Relaxed structures: F-43m InAs(100) on Fm-3m AgCl(100)

4 cells of InAs(100) on 5 of AgCl(100), with [01-1] along [01-3]; the film is strained by +1.1% and +1.1% in the plane and −1.2% along its normal. The learned potential PET-MAD placed the film on the substrate, for up to three pairs of terminations. DFT then relaxed up to 6 Å on each side of the interface, with the rest of the substrate held and the rest of the film rigid, and the same atoms of each slab alone.

The interface (40 Ag, 32 As, 40 Cl and 32 In atoms), relaxed in r2SCAN+rVV10:
144
Lattice="3.8906 7.7811 0 -7.7811 3.8906 0 0 0 57.6" pbc="T T F"
Cl 0.009 0.025 7.102
Cl -3.882 3.916 7.102
Cl 0.009 3.916 7.102
Cl -3.882 7.806 7.102
Cl 0.009 7.806 7.102
Ag -1.936 1.965 7.312
Ag -5.827 5.856 7.312
Ag -1.936 5.856 7.312
Ag 1.954 5.856 7.312
Ag -1.936 9.746 7.312
Ag -7.759 3.911 9.882
Ag -3.868 3.911 9.882
Ag 0.022 3.911 9.882
Ag -3.868 7.801 9.882
Ag 0.022 7.801 9.882
Cl -1.923 1.969 10.011
Cl -5.814 5.86 10.011
Cl -1.923 5.86 10.011
Cl 1.968 5.86 10.011
Cl -1.923 9.75 10.011
Cl 0 0 12.73
Ag -1.945 1.945 12.73
Cl -3.891 3.891 12.73
Cl 0 3.891 12.73
Ag -5.836 5.836 12.73
Ag -1.945 5.836 12.73
Ag 1.945 5.836 12.73
Cl -3.891 7.781 12.73
Cl 0 7.781 12.73
Ag -1.945 9.726 12.73
Ag 0 0 15.481
Cl -1.945 1.945 15.481
Ag -3.891 3.891 15.481
Ag 0 3.891 15.481
Cl -5.836 5.836 15.481
Cl -1.945 5.836 15.481
Cl 1.945 5.836 15.481
Ag -3.891 7.781 15.481
Ag 0 7.781 15.481
Cl -1.945 9.726 15.481
Cl 0 0 18.232
Ag -1.945 1.945 18.232
Cl -3.891 3.891 18.232
Cl 0 3.891 18.232
Ag -5.836 5.836 18.232
Ag -1.945 5.836 18.232
Ag 1.945 5.836 18.232
Cl -3.891 7.781 18.232
Cl 0 7.781 18.232
Ag -1.945 9.726 18.232
Ag 0 0 20.983
Cl -1.945 1.945 20.983
Ag -3.891 3.891 20.983
Ag 0 3.891 20.983
Cl -5.836 5.836 20.983
Cl -1.945 5.836 20.983
Cl 1.945 5.836 20.983
Ag -3.891 7.781 20.983
Ag 0 7.781 20.983
Cl -1.945 9.726 20.983
Ag -5.833 5.607 23.458
Cl -0.072 4.012 23.592
Cl -3.8 7.815 23.625
Ag -1.658 1.832 23.69
Cl -3.637 3.757 23.728
Ag -1.918 5.963 23.779
Ag -1.792 9.67 23.839
Cl -3.991 11.323 23.907
Ag 1.915 5.628 23.976
Cl 0.128 7.739 24.035
Cl -5.903 5.779 25.879
Ag -2.395 4.259 26.054
Cl -1.54 1.658 26.444
Ag -4.957 8.169 26.433
Cl -1.517 10.207 26.503
Ag 3.46 7.002 26.619
Cl -2.63 6.934 26.667
Ag 0.406 7.579 26.733
Cl 0.268 4.874 26.794
Ag -4.48 4.684 27.799
In -0.399 2.967 28.416
In -2.166 8.737 28.534
As -4.455 9.827 29.045
As -2.551 4.035 29.286
As 0.024 7.69 29.325
As -6.113 5.778 29.395
In -3.328 2.018 30.829
In -7.295 3.897 30.786
In -1.378 5.924 30.757
In -5.315 7.864 30.779
As -1.397 1.029 32.329
As -5.314 2.965 32.297
As 0.533 4.932 32.303
As -3.337 6.897 32.272
In -0.425 2.978 33.807
In -4.315 4.923 33.807
In 1.521 6.868 33.807
In -2.37 8.814 33.807
As -2.37 3.95 35.31
As -6.261 5.896 35.31
As -0.425 7.841 35.31
As -4.315 9.786 35.31
In -3.343 2.005 36.813
In -7.233 3.95 36.813
In -1.397 5.896 36.813
In -5.288 7.841 36.813
As -1.397 1.033 38.316
As -5.288 2.978 38.316
As 0.548 4.923 38.316
As -3.343 6.868 38.316
In -0.425 2.978 39.819
In -4.315 4.923 39.819
In 1.521 6.868 39.819
In -2.37 8.814 39.819
As -2.37 3.95 41.321
As -6.261 5.896 41.321
As -0.425 7.841 41.321
As -4.315 9.786 41.321
In -3.343 2.005 42.824
In -7.233 3.95 42.824
In -1.397 5.896 42.824
In -5.288 7.841 42.824
As -1.397 1.033 44.327
As -5.288 2.978 44.327
As 0.548 4.923 44.327
As -3.343 6.868 44.327
In -0.425 2.978 45.83
In -4.315 4.923 45.83
In 1.521 6.868 45.83
In -2.37 8.814 45.83
As -2.375 3.95 47.323
As -6.257 5.891 47.325
As -0.421 7.836 47.325
As -4.32 9.786 47.323
In -3.348 2.006 48.844
In -7.241 3.951 48.844
In -1.405 5.896 48.844
In -5.293 7.842 48.844
As -1.257 1.325 50.43
As 0.402 4.644 50.428
As -3.202 7.161 50.43
As -1.543 10.48 50.428
In -4.314 4.929 50.532
In 1.522 6.875 50.532

The strained slab of F-43m InAs(100) alone (32 As and 32 In atoms), relaxed in r2SCAN+rVV10:
64
Lattice="3.8906 7.7811 0 -7.7811 3.8906 0 0 0 34.56" pbc="T T F"
In -0.425 2.974 6.471
In -2.371 8.809 6.471
As -2.656 4.09 6.633
As -5.974 5.75 6.632
As -0.139 7.695 6.633
As -4.602 9.926 6.633
In -3.344 2.003 8.242
In -7.234 3.947 8.242
In -1.398 5.893 8.242
In -5.289 7.838 8.242
As -1.397 1.034 9.768
As -5.291 2.971 9.768
As 0.545 4.916 9.768
As -3.342 6.869 9.768
In -0.428 2.976 11.268
In -4.318 4.921 11.268
In 1.518 6.866 11.268
In -2.373 8.812 11.268
As -2.373 3.949 12.771
As -6.264 5.894 12.771
As -0.428 7.839 12.771
As -4.318 9.784 12.771
In -3.346 2.003 14.274
In -7.236 3.949 14.274
In -1.4 5.894 14.274
In -5.291 7.839 14.274
As -1.4 1.031 15.777
As -5.291 2.976 15.777
As 0.545 4.921 15.777
As -3.346 6.866 15.777
In -0.428 2.976 17.28
In -4.318 4.921 17.28
In 1.518 6.866 17.28
In -2.373 8.812 17.28
As -2.373 3.949 18.782
As -6.264 5.894 18.782
As -0.428 7.839 18.782
As -4.318 9.784 18.782
In -3.346 2.003 20.285
In -7.236 3.949 20.285
In -1.4 5.894 20.285
In -5.291 7.839 20.285
As -1.4 1.031 21.788
As -5.291 2.976 21.788
As 0.545 4.921 21.788
As -3.346 6.866 21.788
In -0.428 2.976 23.291
In -4.318 4.921 23.291
In 1.518 6.866 23.291
In -2.373 8.812 23.291
As -2.378 3.948 24.785
As -6.26 5.889 24.786
As -0.424 7.834 24.786
As -4.323 9.784 24.785
In -3.351 2.004 26.305
In -7.244 3.949 26.305
In -1.408 5.894 26.305
In -5.296 7.84 26.305
As -1.26 1.323 27.891
As 0.399 4.643 27.889
As -3.205 7.159 27.891
As -1.546 10.479 27.889
In -4.317 4.927 27.993
In 1.519 6.873 27.993

The interface (40 Ag, 32 As, 40 Cl and 32 In atoms), relaxed in r2SCAN+rVV10:
144
Lattice="3.8906 7.7811 0 -7.7811 3.8906 0 0 0 60.48" pbc="T T F"
Cl 0.009 0.025 7.35
Cl -3.882 3.916 7.35
Cl 0.009 3.916 7.35
Cl -3.882 7.806 7.35
Cl 0.009 7.806 7.35
Ag -1.936 1.965 7.56
Ag -5.827 5.856 7.56
Ag -1.936 5.856 7.56
Ag 1.954 5.856 7.56
Ag -1.936 9.746 7.56
Ag -7.759 3.911 10.129
Ag -3.868 3.911 10.129
Ag 0.022 3.911 10.129
Ag -3.868 7.801 10.129
Ag 0.022 7.801 10.129
Cl -1.923 1.969 10.258
Cl -5.814 5.86 10.258
Cl -1.923 5.86 10.258
Cl 1.968 5.86 10.258
Cl -1.923 9.75 10.258
Cl 0 0 12.978
Ag -1.945 1.945 12.978
Cl -3.891 3.891 12.978
Cl 0 3.891 12.978
Ag -5.836 5.836 12.978
Ag -1.945 5.836 12.978
Ag 1.945 5.836 12.978
Cl -3.891 7.781 12.978
Cl 0 7.781 12.978
Ag -1.945 9.726 12.978
Ag 0 0 15.729
Cl -1.945 1.945 15.729
Ag -3.891 3.891 15.729
Ag 0 3.891 15.729
Cl -5.836 5.836 15.729
Cl -1.945 5.836 15.729
Cl 1.945 5.836 15.729
Ag -3.891 7.781 15.729
Ag 0 7.781 15.729
Cl -1.945 9.726 15.729
Cl 0 0 18.48
Ag -1.945 1.945 18.48
Cl -3.891 3.891 18.48
Cl 0 3.891 18.48
Ag -5.836 5.836 18.48
Ag -1.945 5.836 18.48
Ag 1.945 5.836 18.48
Cl -3.891 7.781 18.48
Cl 0 7.781 18.48
Ag -1.945 9.726 18.48
Ag 0 0 21.231
Cl -1.945 1.945 21.231
Ag -3.891 3.891 21.231
Ag 0 3.891 21.231
Cl -5.836 5.836 21.231
Cl -1.945 5.836 21.231
Cl 1.945 5.836 21.231
Ag -3.891 7.781 21.231
Ag 0 7.781 21.231
Cl -1.945 9.726 21.231
Ag -1.908 1.971 23.892
Cl -4.183 3.833 23.905
Cl 0.072 3.986 23.921
Cl -0.093 7.873 23.925
Ag -2.182 9.612 23.936
Ag 1.977 5.834 24.001
Cl -3.83 7.506 23.989
Cl 3.808 7.701 23.958
Ag -1.942 5.732 24.218
Ag -5.974 5.826 24.169
Ag -3.809 4.625 26.292
Cl -2.219 2.568 26.427
Ag 0.581 7.995 26.443
Cl 2.652 5.324 26.616
Ag 0.272 3.734 26.711
Cl -0.94 5.975 26.822
Cl -6.649 5.25 26.907
Ag -4.381 7.078 27.457
Ag -3.657 10.804 28.33
As 1.842 7.846 28.694
As -3.35 5.205 28.787
Cl -1.715 9.356 28.928
In -5.403 4.215 30.032
In -3.236 7.491 30.124
In 0.884 6.257 30.436
In -1.76 1.776 30.54
As -5.104 8.662 31.68
As 0.514 1.091 31.752
As -3.58 3.057 31.834
As -1.29 6.781 31.81
In -4.206 10.678 33.228
In -2.283 4.825 33.286
In -6.15 6.818 33.286
In -0.339 8.748 33.303
As -0.327 3.889 34.788
As -4.218 5.834 34.788
As 1.618 7.78 34.788
As -2.272 9.725 34.788
In -1.3 1.944 36.291
In -5.19 3.889 36.291
In 0.646 5.834 36.291
In -3.245 7.78 36.291
As -3.245 2.916 37.794
As -7.136 4.862 37.794
As -1.3 6.807 37.794
As -5.19 8.752 37.794
In -2.272 4.862 39.297
In -6.163 6.807 39.297
In -0.327 8.752 39.297
In -4.218 10.697 39.297
As -0.327 3.889 40.8
As -4.218 5.834 40.8
As 1.618 7.78 40.8
As -2.272 9.725 40.8
In -1.3 1.944 42.303
In -5.19 3.889 42.303
In 0.646 5.834 42.303
In -3.245 7.78 42.303
As -3.245 2.916 43.806
As -7.136 4.862 43.806
As -1.3 6.807 43.806
As -5.19 8.752 43.806
In -2.272 4.862 45.309
In -6.163 6.807 45.309
In -0.327 8.752 45.309
In -4.218 10.697 45.309
As -0.327 3.889 46.812
As -4.218 5.834 46.812
As 1.618 7.78 46.812
As -2.272 9.725 46.812
In -1.315 1.923 48.304
In -5.182 3.914 48.302
In 0.653 5.859 48.302
In -3.26 7.759 48.304
As -3.248 2.925 49.834
As -7.135 4.866 49.832
As -1.299 6.812 49.832
As -5.193 8.76 49.834
In 1.15 3.159 51.251
In -1.808 4.64 51.252
In -0.796 8.995 51.251
In -3.754 10.476 51.252
As -0.358 3.842 53.166
As -2.303 9.678 53.166

The strained slab of F-43m InAs(100) alone (32 As and 32 In atoms), relaxed in r2SCAN+rVV10:
64
Lattice="3.8906 7.7811 0 -7.7811 3.8906 0 0 0 38.4" pbc="T T F"
As -4.294 5.748 6.805
As 1.542 7.693 6.805
In -1.617 1.379 8.714
In -5.031 4.278 8.709
In 0.805 6.223 8.709
In -3.562 7.214 8.714
As -3.326 2.826 10.153
As -7.214 4.77 10.154
As -1.378 6.715 10.154
As -5.271 8.662 10.153
In -2.335 4.762 11.68
In -6.256 6.722 11.68
In -0.42 8.668 11.68
In -4.281 10.598 11.68
As -0.407 3.794 13.189
As -4.297 5.739 13.189
As 1.539 7.684 13.189
As -2.352 9.63 13.189
In -1.379 1.848 14.691
In -5.27 3.794 14.691
In 0.566 5.739 14.691
In -3.325 7.684 14.691
As -3.325 2.821 16.194
As -7.215 4.766 16.194
As -1.379 6.712 16.194
As -5.27 8.657 16.194
In -2.352 4.766 17.697
In -6.242 6.712 17.697
In -0.407 8.657 17.697
In -4.297 10.602 17.697
As -0.407 3.794 19.2
As -4.297 5.739 19.2
As 1.539 7.684 19.2
As -2.352 9.63 19.2
In -1.379 1.848 20.703
In -5.27 3.794 20.703
In 0.566 5.739 20.703
In -3.325 7.684 20.703
As -3.325 2.821 22.206
As -7.215 4.766 22.206
As -1.379 6.712 22.206
As -5.27 8.657 22.206
In -2.352 4.766 23.709
In -6.242 6.712 23.709
In -0.407 8.657 23.709
In -4.297 10.602 23.709
As -0.407 3.794 25.212
As -4.297 5.739 25.212
As 1.539 7.684 25.212
As -2.352 9.63 25.212
In -1.394 1.828 26.705
In -5.262 3.819 26.702
In 0.574 5.764 26.702
In -3.34 7.664 26.705
As -3.327 2.829 28.234
As -7.215 4.771 28.233
As -1.379 6.716 28.233
As -5.273 8.665 28.234
In 1.07 3.063 29.651
In -1.888 4.545 29.653
In -0.875 8.899 29.651
In -3.833 10.381 29.653
As -0.438 3.747 31.566
As -2.383 9.582 31.566
